Relaxed structures: W3Os on amorphous Al2O3

The learned potential PET-MAD made the oxide and the electrode by melting and quenching. DFT then relaxed the atoms toward forces of 0.1 eV/Å.

A periodic stack of oxide and electrode (Al58O87Os20W59), relaxed in r2SCAN:
224
Lattice="10.5 0 0 0 10.5 0 0 0 28.2166" pbc="T T T"
O 9.064 2.154 0.134
Al 5.054 0.977 0.33
O 1 6.372 0.31
O 6.644 6.386 0.331
Al 8.51 9.835 0.341
Al 1.819 2.69 0.353
O 3.592 2.072 0.466
O 9.091 8.077 0.548
O 9.221 5.492 0.645
O 1.08 0.996 1.11
O 0.419 3.595 1.146
Al 5.33 5.448 1.085
Al 7.666 7.405 1.337
O 2.816 8.89 1.319
O 3.716 6.045 1.432
O 7.002 8.994 1.458
Al 0.185 5.282 1.702
O 8.716 0.279 1.909
O 5.939 1.001 1.893
Al 9.325 1.991 1.892
O 8.007 3.089 2.491
O 5.988 4.729 2.527
Al 7.044 10.199 2.711
Al 1.051 0.669 2.808
O 1.311 5.986 2.892
Al 2.431 9.104 2.921
Al 6.552 2.207 3.046
Al 3.018 6.203 3.024
O 7.605 6.709 2.975
Al 7.854 4.823 3.111
O 9.613 5.116 3.316
O 0.636 9.478 3.293
O 0.013 1.953 3.381
O 2.696 0.311 3.48
O 3.017 7.77 3.884
O 3.497 4.83 3.973
O 7.329 0.919 4.052
O 5.297 2.76 4.102
O 6.214 9.061 4.1
Al 5.305 4.567 4.247
Al 0.331 5.832 4.373
Al 6.768 7.378 4.37
O 7.223 4.462 4.755
O 5.444 6.305 4.854
Al 0.321 2.711 5.014
Al 0.252 9.119 4.998
O 0.584 7.378 5.228
Al 2.704 0.556 5.267
O 0.984 4.415 5.253
O 1.79 1.967 5.549
Al 2.786 4.522 5.612
O 4.429 0.668 5.726
Al 8.003 0.979 5.691
O 9.212 2.443 5.744
Al 2.561 7.879 5.655
O 1.856 9.537 5.74
Al 5.465 9.697 5.655
O 9.344 9.911 5.719
Al 5.145 2.326 5.822
O 7.689 7.446 5.886
Al 7.92 3.647 6.157
O 4.31 3.827 6.176
O 4.337 8.417 6.178
O 2.991 6.232 6.262
O 6.814 2.272 6.396
Al 4.718 6.685 6.428
O 6.961 10.143 6.524
Al 8.229 8.936 6.721
O 8.364 4.943 7.25
Al 7.593 6.508 7.551
O 5.823 6.432 7.735
O 8.38 7.995 8.179
Os 8.972 4.571 9.246
Os 3.001 4.731 9.567
W 5.077 6.553 9.712
W 2.509 0.82 9.759
W 5.779 0.915 9.807
W 1.047 8.787 9.821
W 0.54 5.775 9.858
W 4.076 9.146 9.915
Os 6.188 3.933 9.961
W 10.071 0.482 10.15
W 0.638 3.026 10.113
W 8.943 8.203 10.201
W 8.215 2.425 10.279
W 4.007 2.816 10.748
W 2.578 6.93 10.887
Os 6.333 8.392 10.959
W 7.703 5.79 11.112
W 7.592 0.043 11.543
Os 4.657 5.158 11.841
W 2.18 9.668 11.93
W 4.675 0.559 11.984
W 1.852 1.783 12.124
W 9.814 4.271 12.14
Os 2.033 4.455 12.071
W 0.06 6.879 12.192
Os 10.146 9.519 12.336
W 9.561 1.655 12.511
W 6.867 3.417 12.468
W 4.2 8.001 12.503
W 8.214 7.99 12.963
W 6.015 6.383 13.601
W 6.067 9.367 13.587
W 3.766 2.841 13.727
W 1.884 8.16 14.036
W 8.582 5.599 14.075
W 3.286 5.68 14.14
Os 6.234 1.442 14.152
Os 3.563 0.152 14.325
W 0.821 0.342 14.289
W 0.942 3.046 14.339
W 0.736 5.623 14.517
W 8.674 2.883 14.62
W 8.343 10.421 14.634
W 5.82 3.976 14.963
Os 4.334 8.082 15.216
W 10.039 8.339 15.181
W 7.252 7.629 15.592
W 5.71 10.134 16.179
W 2.059 1.713 16.36
W 4.679 2.004 16.365
W 3.024 4.262 16.36
W 5.062 6.035 16.421
Os 7.765 4.708 16.476
W 2.379 9.542 16.478
W 10.051 0.661 16.649
W 10.456 3.905 16.73
W 2.112 6.881 16.684
Os 9.671 6.421 16.844
W 7.604 1.887 16.908
W 8.015 9.266 17.357
Os 0.139 8.793 17.786
W 4.73 8.278 18.038
W 5.891 3.773 18.052
W 7.004 6.692 18.114
Os 3.505 0.492 18.464
Os 2.289 3.073 18.585
W 1.229 5.413 18.678
Os 1.017 0.475 18.77
W 6.15 0.587 18.75
Os 3.98 5.444 18.786
W 8.627 4.627 18.888
W 10.273 2.66 19.016
W 2.358 8.247 19.16
W 8.859 0.321 19.251
W 9.221 7.407 19.288
Os 4.58 2.585 19.677
Os 6.882 8.768 19.764
Os 7.522 2.321 20.018
O 1.225 6.799 20.164
W 4.28 9.656 20.282
Al 6.258 5.224 20.526
O 7.898 4.541 20.949
O 6.597 6.925 21.096
O 9.342 7.381 21.257
Al 3.725 5.476 21.377
Al 9.428 3.833 21.604
Al 0.399 6.733 21.715
Al 7.836 0.23 21.971
O 7.15 9.074 22.005
O 6.873 1.757 22.083
O 5.359 4.803 22.121
O 3.928 7.098 22.177
Al 5.475 7.976 22.21
Al 5.477 2.896 22.334
O 0.025 5.094 22.257
Al 7.936 7.46 22.34
O 4.603 9.604 22.338
O 2.587 5.072 22.672
O 1.19 7.577 22.965
O 4.144 1.89 23.091
O 9.262 3.119 23.159
O 8.669 0.239 23.514
O 6.43 7.1 23.519
Al 1.14 4.657 23.587
Al 2.739 6.771 23.602
Al 4.318 0.178 23.658
O 8.878 7.257 23.81
Al 5.772 5.337 24.027
Al 8.674 1.882 24.149
O 5.919 3.52 24.075
O 2.688 0.418 24.426
Al 2.942 2.205 24.381
O 1.458 3.103 24.375
Al 10.476 7.273 24.634
O 4.21 5.948 24.673
O 3.153 8.265 24.732
O 1.255 5.983 24.759
O 0.309 9.057 24.95
O 5.476 0.374 24.998
Al 7.578 7.44 25.15
Al 1.982 9.499 25.182
O 9.983 1.322 25.27
Al 5.726 2.199 25.308
Al 9.393 10.098 25.317
O 7.511 2.024 25.496
O 6.885 5.75 25.506
O 7.876 9.207 25.552
O 3.976 2.736 25.68
Al 4.31 7.328 25.719
Al 0.432 2.682 25.791
O 5.831 8.085 26.017
O 9.448 7.006 26.175
Al 6.272 9.792 26.311
O 10.228 4.047 26.482
O 1.382 1.875 27.026
O 2.055 9.701 26.967
Al 6.721 5.229 27.131
Al 7.568 2.035 27.296
O 5.703 2.158 27.313
O 3.45 7.268 27.275
O 9.809 10.137 27.313
Al 4.116 3.254 27.373
O 7.657 3.864 27.506
O 7.24 0.229 27.593
Al 0.853 0.308 27.679
O 5.098 4.707 27.707
O 4.762 9.973 27.659
O 2.607 4.194 27.825
Al 9.935 6.851 27.808
Al 3.351 8.961 27.935
Al 9.385 3.898 27.955
Al 2.646 5.929 28.135

A periodic stack of oxide and electrode (Al58O87Os20W59), relaxed in r2SCAN:
224
Lattice="10.5 0 0 0 10.5 0 0 0 27.6297" pbc="T T T"
O 10.181 0.864 0.024
O 7.443 2.404 0.311
O 2.452 9.777 0.315
O 7.05 7.488 0.395
O 2.623 1.726 0.459
Al 2.361 7.843 0.691
Al 0.615 9.952 0.791
Al 8.557 1.11 0.851
O 4.241 7.795 0.884
O 5.413 3.634 1.113
Al 7.182 4.188 1.149
O 0.452 3.115 1.223
Al 1.603 4.635 1.315
O 0.778 8.345 1.56
O 2.233 6.398 1.773
Al 2.813 0.629 1.854
O 0.012 5.349 1.956
O 6.895 5.653 2.245
Al 7.449 7.296 2.163
O 1.127 0.399 2.405
Al 9.872 3.779 2.409
O 8.909 0.691 2.479
O 8.147 3.658 2.514
O 2.864 4.242 2.549
Al 4.403 3.45 2.554
Al 0.326 6.968 2.577
Al 4.599 8.232 2.563
O 3.833 9.805 2.807
O 3.896 1.782 2.864
O 6.349 8.52 2.908
O 9.044 7.41 2.973
Al 10.301 1.03 3.473
Al 2.765 5.772 3.499
O 4.224 6.856 3.667
O 10.301 2.807 3.81
O 5.387 4.151 3.915
Al 7.276 4.722 3.869
Al 4.387 0.543 3.976
O 1.284 6.584 4.079
O 6.139 0.603 4.309
Al 6.676 9.417 4.486
O 9.138 5.222 4.603
O 6.985 6.42 4.732
Al 8.734 7.014 4.764
O 7.681 3.261 5.091
O 2.816 4.572 5.099
Al 5.335 6.95 5.09
O 10.188 0.489 5.196
Al 9.438 3.577 5.176
O 8.161 8.886 5.161
O 5.291 8.701 5.386
O 3.531 0.4 5.479
Al 6.668 1.906 5.475
Al 4.511 4.194 5.511
O 10.144 7.708 5.699
Al 1.291 7.091 5.786
Al 9.711 9.418 5.912
O 5.074 2.56 5.957
O 2.658 8.083 5.982
O 4.873 5.773 6.308
O 0.151 3.076 6.38
Al 1.647 4.093 6.426
Al 3.794 9.298 6.401
O 7.496 0.922 6.636
Al 3.896 1.532 6.877
O 1.173 5.724 6.951
Al 0.087 1.225 7.108
O 2.768 2.941 7.198
O 0.209 9.853 7.311
Os 7.989 7.619 8.069
W 4.683 5.987 8.34
W 7.232 0.691 8.477
Os 4.189 10.379 8.658
W 3.473 3.865 8.973
Os 6.362 4.224 8.994
W 1.344 6.179 8.982
Os 3.213 7.964 9.012
W 5.998 8.708 9.006
W 2.167 1.444 9.263
W 0.86 9.555 9.269
W 9.257 4.671 9.735
W 9.832 1.381 9.812
W 5.064 2.053 9.81
W 7.061 6.451 9.931
Os 9.828 7.278 9.863
Os 8.5 9.525 9.886
Os 7.648 2.489 10.268
W 1.002 3.507 10.417
Os 2.771 5.413 10.986
W 4.717 7.466 11.007
W 6.059 10.45 11.104
W 3.388 10.319 11.152
W 5.312 4.69 11.31
W 1.947 8.085 11.403
W 3.247 2.721 11.584
Os 1.018 0.579 11.699
W 8.085 5.116 11.94
W 0.283 5.785 11.982
W 7.311 8.466 12.116
W 10.045 8.675 12.109
Os 8.762 0.527 12.198
W 9.594 2.992 12.224
W 6.305 2.464 12.491
Os 6.02 6.47 13.104
W 3.208 6.557 13.331
W 4.583 8.873 13.278
W 1.661 4.021 13.579
W 3.402 1.176 13.675
W 6.669 0.113 13.78
W 1.896 9.35 13.766
W 4.34 4.01 13.864
Os 8.729 6.916 13.865
W 0.516 1.597 13.977
W 6.916 4.348 14.265
W 0.8 6.91 14.353
Os 8.276 2.033 14.478
W 9.587 4.376 14.516
W 9.466 9.789 14.533
W 7.07 8.452 15.167
Os 5.679 2.031 15.283
W 5.058 6.828 15.488
W 4.505 10.143 15.501
W 2.852 5.362 15.791
W 2.936 2.466 15.932
W 1.441 0.114 16.008
W 2.719 8.191 16.105
W 7.676 6.039 16.215
W 9.897 1.858 16.441
W 7.351 0.26 16.536
W 5.261 4.296 16.547
W 0.556 4.278 16.637
W 9.702 7.97 16.564
W 7.836 3.498 17.093
Os 1.178 6.67 17.579
W 5.324 8.624 17.562
Os 9.911 10.188 17.774
Os 3.444 10.469 17.783
W 5.208 1.776 17.872
Os 1.469 1.96 18.051
W 3.868 6.472 18.066
Os 7.783 8.523 18.146
W 2.886 4.055 18.173
W 9.211 5.859 18.31
Os 6.451 6.095 18.416
W 1.495 9.062 18.535
W 8.085 1.369 18.686
W 9.857 3.436 18.951
W 5.282 4.013 19.219
Al 3.478 0.258 20.252
O 7.94 8.439 20.349
O 2.049 9.564 20.426
O 4.85 1.605 20.567
O 7.631 0.708 20.701
O 10.301 3.323 20.976
Al 8.821 9.762 21.148
Al 9.014 2.031 21.182
O 5.017 4.05 21.213
Al 7.54 6.89 21.16
O 10.114 0.663 21.34
O 2.449 1.54 21.284
O 4.782 9.755 21.267
Al 5.988 0.567 21.421
Al 3.87 2.691 21.606
O 5.724 6.923 21.595
Al 0.907 10.028 21.641
Al 1.28 2.8 21.777
O 10.222 8.715 21.835
O 2.552 4.01 22.041
O 7.498 5.058 22.019
Al 4.633 8.222 22.124
Al 5.763 5.266 22.168
O 3.024 7.848 22.574
O 8.475 2.419 22.851
O 8.267 9.903 22.902
O 6.204 1.154 23.04
O 8.058 7.337 22.959
Al 8.38 4.163 23.244
O 1.437 10.181 23.344
O 4.125 2.643 23.426
Al 9.389 8.46 23.411
O 0.896 2.472 23.513
Al 3.432 4.264 23.555
O 5.497 8.608 23.705
Al 7.917 0.902 23.816
O 4.974 5.159 23.764
Al 1.968 8.482 23.765
O 9.837 4.732 24.054
O 0.377 7.858 24.31
Al 7.027 7.916 24.284
Al 0.774 0.941 24.418
Al 5.276 1.745 24.489
Al 0.72 3.85 24.607
O 9.56 0.606 24.839
O 7.519 4.255 24.805
O 2.278 4.759 24.784
Al 4.425 9.259 24.947
O 4.163 0.485 25.187
O 2.885 8.631 25.211
O 8.376 8.664 25.214
O 6.823 0.906 25.316
Al 5.876 4.906 25.356
O 6.684 6.643 25.526
O 5.329 3.168 25.819
O 1.673 1.322 25.878
Al 9.019 4.527 25.86
Al 0.361 7.503 26.05
O 10.399 3.395 26.127
Al 9.188 10.03 26.227
O 9.589 6.287 26.277
O 5.505 8.905 26.319
Al 2.818 5.457 26.389
O 4.57 5.848 26.483
Al 3.148 0.651 26.75
Al 6.327 10.425 26.712
Al 7.969 6.686 26.776
O 1.851 6.905 26.823
O 10.47 9.007 26.867
Al 5.366 7.351 27.195
Al 1.008 2.389 27.331
O 7.799 4.935 27.264
Al 5.715 2.485 27.43
O 2.167 4.205 27.353
O 5.056 0.857 27.533
O 7.892 10.251 27.475

A periodic stack of oxide and electrode (Al58O87Os20W59), relaxed in r2SCAN:
224
Lattice="10.5 0 0 0 10.5 0 0 0 28.6017" pbc="T T T"
O 8.608 8.605 0.058
O 6.301 0.203 0.232
O 0.792 0.732 0.309
O 8.494 1.913 0.443
O 6.004 7.554 0.38
Al 6.869 9.033 0.628
Al 6.698 6.011 0.753
Al 9.635 7.347 0.84
Al 10.014 1.494 1.22
Al 3.59 6.16 1.216
O 5.146 5.151 1.33
Al 2.326 1.486 1.357
Al 2.169 8.83 1.472
Al 7.325 1 1.737
O 8.251 6.527 1.659
O 0.66 7.781 1.764
O 6.228 2.346 1.958
O 3.355 2.813 2.047
O 3.433 7.742 2.197
O 0.823 2.132 2.343
Al 5.058 3.538 2.31
O 2.344 5.335 2.273
O 7.107 9.691 2.27
O 2.466 10.414 2.294
O 9.049 0.91 2.58
Al 1.191 6.494 3.02
Al 2.64 3.751 3.385
Al 8.429 6.078 3.353
O 10.186 5.717 3.497
Al 10.209 1.533 3.768
O 4.363 4.202 3.826
O 7.41 4.751 3.778
Al 7.101 9.099 3.936
Al 2.39 0.304 4.053
Al 3.776 7.91 4.057
O 8.238 7.666 4.171
O 5.622 8.114 4.25
O 1.863 7.489 4.326
O 9.732 2.978 4.473
O 0.667 0.217 4.575
O 2.838 1.912 4.597
O 1.628 4.47 4.673
O 3.48 9.605 4.763
Al 10.318 4.511 4.919
O 7.436 10.481 4.924
O 4.035 6.592 5.34
Al 4.602 4.901 5.403
Al 7.54 4.39 5.508
O 5.556 2.148 5.611
O 8.985 5.53 5.775
Al 5.672 7.282 5.897
Al 8.719 7.326 5.868
Al 7.011 1.292 5.98
Al 3.911 2.117 6.011
Al 1.314 7.591 6.03
O 6.145 5.409 6.052
O 10.156 8.31 6.055
Al 0.24 10.034 6.231
O 7.969 2.833 6.346
Al 1.948 4.487 6.436
O 3.572 3.853 6.451
Al 3.567 9.636 6.584
O 7.247 7.83 6.653
O 1.845 9.177 6.708
O 0.334 3.76 6.786
O 1.356 6.083 6.893
O 9.924 0.84 6.966
O 4.95 8.63 6.964
O 3.633 0.795 7.267
Al 9.527 2.517 7.316
O 6.792 0.349 7.554
Al 6.563 9.011 7.859
W 0.448 4.869 8.706
W 5.459 0.84 9.169
W 7.984 0.746 9.423
W 2.76 0.807 9.414
W 0.477 7.362 9.612
Os 8.912 3.146 9.757
Os 8.413 8.31 9.793
W 6.392 4.127 10.126
W 8.877 5.681 10.077
W 2.647 5.108 10.172
W 1.202 2.649 10.304
W 4.969 6.472 10.292
W 2.931 8.126 10.5
W 6.083 9.147 10.522
Os 4.079 2.701 10.653
W 0.876 9.849 10.751
W 6.61 1.654 11.451
W 3.979 10.367 11.491
Os 9.665 1.701 11.64
W 0.303 4.98 11.594
W 7.173 6.792 11.646
W 8.553 9.918 11.658
W 10.341 7.656 12.059
W 5.106 4.62 12.226
W 1.852 1.172 12.363
Os 2.853 6.384 12.438
W 7.973 3.914 12.457
Os 2.443 3.713 12.664
W 4.932 7.766 12.932
W 2.017 8.83 13.052
Os 6.341 10.228 13.248
W 4.45 2.072 13.329
Os 8.059 8.269 13.644
W 0.103 2.975 13.716
W 9.215 5.791 13.691
Os 10.275 10.361 13.712
W 8.182 1.45 14.013
Os 6.495 5.997 14.139
W 3.907 10.132 14.265
W 1.274 5.553 14.42
W 6.36 3.317 14.561
W 3.934 4.808 14.612
W 10.439 7.881 14.907
W 2.134 1.545 14.965
W 3.057 7.563 15.3
W 8.819 3.987 15.551
W 5.934 8.402 15.564
Os 5.913 0.819 15.656
Os 1.513 9.643 15.767
W 8.25 9.871 15.82
Os 9.988 1.443 16.016
Os 8.212 6.875 15.961
W 4.096 2.794 16.376
W 1.216 3.475 16.398
W 5.934 5.282 16.552
Os 10.473 5.855 16.874
W 3.849 9.957 16.959
W 2.986 5.449 17.106
W 7.202 2.455 17.189
W 10.174 8.514 17.457
Os 4.712 7.439 17.572
W 1.382 0.76 17.786
Os 6.532 10.155 18.016
W 8.205 5.162 18.239
W 7.491 7.838 18.184
W 9.001 0.469 18.273
W 9.838 3.067 18.41
W 4.607 1.39 18.486
W 2.324 8.228 18.483
W 5.247 3.974 18.615
Os 2.55 3.032 18.689
W 1.019 5.097 18.983
Os 9.672 6.8 19.472
Os 3.476 6.15 19.63
W 6.117 6.163 19.637
W 4.886 8.979 19.664
W 0.088 9.526 19.687
W 2.849 10.462 19.844
W 0.595 1.817 20.172
Al 8.045 9.813 20.685
O 2.569 6.219 21.533
O 9.47 6.374 21.539
Al 8.418 2.296 21.593
O 6.734 6.232 21.6
Al 2.568 8.023 21.601
O 5.77 9.113 21.576
O 7.445 0.755 21.712
O 2.347 0.465 21.762
O 1.595 2.883 21.75
O 0.769 8.727 21.774
O 7.012 3.562 21.926
O 10.078 1.452 22.099
O 4.848 1.599 22.061
Al 8.17 5.122 22.06
O 9.329 3.757 22.184
Al 3.094 2.06 22.311
Al 9.783 7.894 22.318
O 8.201 8.699 22.278
Al 0.672 10.498 22.254
Al 5.856 0.213 22.38
Al 6.666 7.805 22.384
O 3.834 3.774 22.57
Al 5.492 3.17 22.674
Al 0.325 3.245 22.903
Al 2.748 5.15 22.958
O 3.342 8.335 23.128
O 0.981 4.904 23.398
O 8.436 5.701 23.839
O 10.388 7.615 24.025
O 0.586 10.237 23.996
O 2.983 1.493 24.084
O 6.11 7.445 24.052
O 5.502 10.436 24.091
Al 10.238 5.862 24.225
O 3.585 5.819 24.311
Al 4.208 7.397 24.3
O 5.756 2.675 24.384
O 0.425 2.559 24.557
Al 1.495 0.983 24.899
Al 4.566 1.386 24.886
Al 7.217 6.339 25.008
Al 0.791 8.763 25.152
Al 5.638 9.532 25.647
O 6.335 5.118 25.785
Al 5.598 3.612 25.904
O 10.47 5.236 25.867
O 4.374 8.238 25.922
O 2.076 9.888 25.91
O 3.991 2.927 26.113
Al 0.278 3.367 26.149
O 1.607 7.357 26.14
O 8.374 6.878 26.308
O 7.187 9.3 26.298
O 4.862 0.452 26.406
O 1.309 1.655 26.609
O 10.228 9.351 26.587
Al 8.629 8.607 26.855
O 9.194 3.521 26.965
Al 2.952 8.123 27.015
Al 2.701 2.669 27.201
Al 9.05 5.401 27.151
Al 1.349 5.911 27.215
O 1.632 4.081 27.261
O 6.253 2.67 27.364
Al 1.145 10.333 27.402
Al 5.226 1.257 27.923
Al 7.819 3.149 28.019
O 10.296 6.217 28.218
O 2.875 6.539 28.191
O 7.664 4.913 28.326
O 2.288 9.165 28.343
O 3.449 1.628 28.448

A periodic stack of oxide and electrode (Al58O87Os20W59), relaxed in r2SCAN:
224
Lattice="10.5 0 0 0 10.5 0 0 0 27.734" pbc="T T T"
O 8.069 0.66 0.227
Al 4.921 5.301 0.268
O 5.234 3.474 0.536
Al 7.671 7.091 0.459
O 3.273 5.583 0.904
O 4.512 0.871 1.089
O 0.626 6.567 1.121
Al 2.092 7.729 1.106
O 3.741 8.719 1.091
Al 2.835 10.369 1.243
Al 0.745 2.359 1.252
O 1.473 3.921 1.321
Al 6.81 3.489 1.361
O 6.813 8.464 1.451
Al 8.407 1.003 1.901
O 1.435 9.317 1.851
O 2.104 1.407 1.978
O 8.457 6.903 2.121
Al 5.193 8.454 2.068
O 6.484 4.967 2.225
O 6.911 1.937 2.303
O 9.834 2.051 2.308
Al 2.116 5.253 2.375
Al 5.407 1.021 2.623
Al 10.109 6.471 2.566
O 8.83 10.059 2.626
O 2.455 6.993 2.775
Al 8.094 8.55 2.792
O 5.438 9.853 3.176
Al 2.77 2.454 3.297
O 5.063 7.16 3.299
O 3.186 4.18 3.378
O 0.542 5.283 3.499
Al 0.821 9.132 3.546
Al 6.359 5.909 3.734
O 10.001 7.888 3.68
O 4.336 1.785 3.76
Al 10.317 1.583 3.953
Al 3.406 7.445 4.269
O 1.371 2.333 4.359
O 7.423 8.434 4.474
O 2.237 8.802 4.54
O 0.301 10.492 4.496
O 8.887 1.452 4.938
O 7.808 5.893 4.915
Al 5.914 9.36 4.888
Al 3.811 4.614 5.032
O 5.455 5.16 5.072
Al 0.988 5.412 5.231
O 2.724 6.005 5.241
Al 8.883 7.442 5.217
O 4.444 8.566 5.498
O 6.08 0.471 5.575
Al 4.705 1.76 5.599
O 6.184 2.857 5.787
O 3.473 3.158 5.921
O 10.373 6.559 5.946
Al 9.761 0.161 6.033
Al 2.969 9.506 6.028
O 3.195 0.756 6.081
Al 7.512 1.691 6.055
Al 1.88 2.285 6.126
Al 6.909 4.548 6.14
O 9.573 8.874 6.208
O 0.811 3.975 6.26
O 8.4 3.413 6.661
O 0.521 1.298 6.919
Al 0.291 7.918 7.086
O 8.341 0.484 7.155
O 1.878 8.744 7.212
Al 9.926 4.028 7.433
Os 7.229 3.43 8.707
W 0.426 1.658 8.919
W 7.419 5.875 8.941
W 8.307 10.103 8.928
Os 4.449 6.91 8.976
W 1.926 8.159 9.242
Os 6.639 8.227 9.248
W 9.999 6.743 9.262
W 2.119 5.473 9.449
W 4.875 4.554 9.609
W 5.714 2.005 10.034
W 10.251 3.969 10.012
Os 2.328 0.431 10.248
W 2.71 2.981 10.219
W 4.224 9.094 10.232
W 8.559 1.706 10.401
W 10.35 9.603 10.499
W 8.499 7.922 11.115
W 7.256 4.266 11.165
W 5.951 6.703 11.296
W 6.682 9.977 11.334
W 3.244 6.564 11.523
W 0.592 6.798 11.578
W 0.478 1.641 11.74
W 4.513 0.8 12.002
W 1.477 4.29 12.082
W 2.119 9.313 12.13
W 4.674 3.848 12.173
Os 6.881 1.984 12.534
W 8.864 0.143 12.665
Os 4.692 8.697 12.737
W 9.226 3.465 12.752
W 8.309 5.995 13.068
W 2.595 2.083 13.152
W 10.18 8.318 13.479
W 7.214 8.213 13.673
W 5.09 6.136 13.846
Os 2.888 4.853 14.101
Os 0.296 5.685 14.078
W 2.433 7.656 14.066
W 0.789 0.23 14.192
Os 6.765 4.094 14.164
Os 3.421 10.39 14.331
W 6.347 0.002 14.351
W 4.948 2.299 14.45
W 0.549 2.962 14.574
W 8.438 1.939 14.938
W 8.953 9.766 15.316
W 4.852 8.492 15.411
W 8.941 4.688 15.585
Os 8.881 7.218 15.614
W 2.733 2.002 16.102
W 6.505 6.173 16.057
W 4.45 4.196 16.17
Os 3.445 6.557 16.348
W 0.89 7.001 16.29
Os 1.511 4.486 16.403
W 2.275 9.544 16.578
W 5.033 0.533 16.696
W 0.226 1.063 16.699
W 6.969 3.419 17.05
W 6.894 8.765 17.058
W 8.038 0.683 17.365
Os 9.611 3.219 17.407
W 9.737 8.543 17.808
W 4.357 8.227 18.146
W 8.012 6.462 18.223
Os 0.127 5.648 18.287
Os 1.716 2.815 18.406
Os 5.366 5.611 18.359
W 4.4 2.984 18.479
W 2.789 5.362 18.521
W 3.002 0.448 18.622
W 1.825 8.06 18.669
Os 0.415 0.011 18.869
Os 5.678 10.336 19.043
W 6.824 1.996 19.138
W 8.206 9.278 19.55
Os 6.232 7.631 19.709
O 9.155 5.909 20.093
Al 10.27 7.355 20.52
O 10.463 0.686 20.829
O 3.007 0.464 20.905
O 7.835 2.129 20.993
O 1.298 8.404 21.056
Al 1.419 10.208 21.129
O 8.914 8.421 21.31
Al 3.651 1.998 21.448
Al 9.532 1.952 21.501
O 10.2 3.605 21.524
Al 9.035 4.976 21.548
O 5.066 3.138 21.628
O 0.755 6.144 21.798
O 6.128 7.67 21.789
O 2.651 3.419 21.995
Al 6.721 2.916 22.112
Al 1.213 4.399 22.072
O 7.618 4.351 22.349
Al 2.11 7.36 22.326
O 3.328 6.028 22.472
Al 4.141 4.429 22.554
Al 7.577 8.382 22.592
O 3.58 8.463 22.585
O 8.999 6.157 22.914
O 1.535 10.446 22.926
Al 4.791 7.147 22.975
O 4.082 1.109 23.142
O 7.387 9.994 23.083
O 9.509 1.385 23.242
O 5.577 5.486 23.16
Al 3.266 10.054 23.217
Al 7.354 5.699 23.61
O 6.634 2.093 23.693
O 0.812 4.653 23.784
Al 7.908 0.858 23.898
Al 0 6.28 23.861
Al 0.487 0.787 24.045
O 1.202 7.635 23.962
O 7.253 7.472 24.145
O 4.342 3.698 24.224
Al 4.953 2.074 24.327
O 4.871 7.024 24.913
O 3.202 9.512 24.937
O 1.2 2.153 24.957
Al 5.058 5.183 25.04
Al 0.488 3.783 25.251
O 6.964 5.003 25.271
O 9.788 6.072 25.442
Al 1.6 8.695 25.402
O 0.673 10.251 25.481
O 8.184 0.706 25.617
O 9.326 3.338 25.682
Al 6.359 7.676 25.768
O 4.801 1.366 25.97
Al 4.211 10.146 26.215
O 5.807 9.412 26.274
Al 8.385 4.724 26.362
Al 1.502 1.197 26.472
O 4.096 4.851 26.485
O 1.112 4.804 26.571
Al 8.823 1.971 26.841
O 7.915 8.252 26.771
Al 7.508 9.964 26.772
O 1.446 7.729 26.892
Al 0.135 6.315 27.046
O 2.71 0.038 27.193
O 2.682 2.582 27.184
O 6.106 6.504 27.443
O 0.094 1.721 27.471
Al 4.343 2.134 27.544
Al 2.529 4.364 27.465
O 8.886 5.851 27.634
O 7.909 3.342 27.692
